Relaxed crystal structures

Li2ZnAl (Fm-3m), relaxed in r2SCAN:
{"group": "Fm-3m", "cell": {"a": 6.162}, "sites": [["Al", "4a", 0, 0, 0], ["Zn", "4b", 0.5, 0.5, 0.5], ["Li", "8c", 0.25, 0.25, 0.25]]}

PdZn2Al (F-43m), relaxed in PBEsol:
{"group": "F-43m", "cell": {"a": 6.076}, "sites": [["Zn", "4a", 0, 0, 0], ["Zn", "4c", 0.25, 0.25, 0.25], ["Pd", "4b", 0.5, 0.5, 0.5], ["Al", "4d", 0.75, 0.75, 0.75]]}

IrBe2Al (F-43m), relaxed in r2SCAN:
{"group": "F-43m", "cell": {"a": 5.684}, "sites": [["Be", "4a", 0, 0, 0], ["Be", "4c", 0.25, 0.25, 0.25], ["Ir", "4b", 0.5, 0.5, 0.5], ["Al", "4d", 0.75, 0.75, 0.75]]}

Mg2RhAl (F-43m), relaxed in PBEsol:
{"group": "F-43m", "cell": {"a": 6.312}, "sites": [["Mg", "4a", 0, 0, 0], ["Mg", "4c", 0.25, 0.25, 0.25], ["Rh", "4b", 0.5, 0.5, 0.5], ["Al", "4d", 0.75, 0.75, 0.75]]}

Pd2GaAl (Fm-3m), relaxed in PBEsol:
{"group": "Fm-3m", "cell": {"a": 6.097}, "sites": [["Al", "4a", 0, 0, 0], ["Ga", "4b", 0.5, 0.5, 0.5], ["Pd", "8c", 0.25, 0.25, 0.25]]}

Pd2BeAl (Fm-3m), relaxed in PBEsol:
{"group": "Fm-3m", "cell": {"a": 5.872}, "sites": [["Al", "4a", 0, 0, 0], ["Be", "4b", 0.5, 0.5, 0.5], ["Pd", "8c", 0.25, 0.25, 0.25]]}
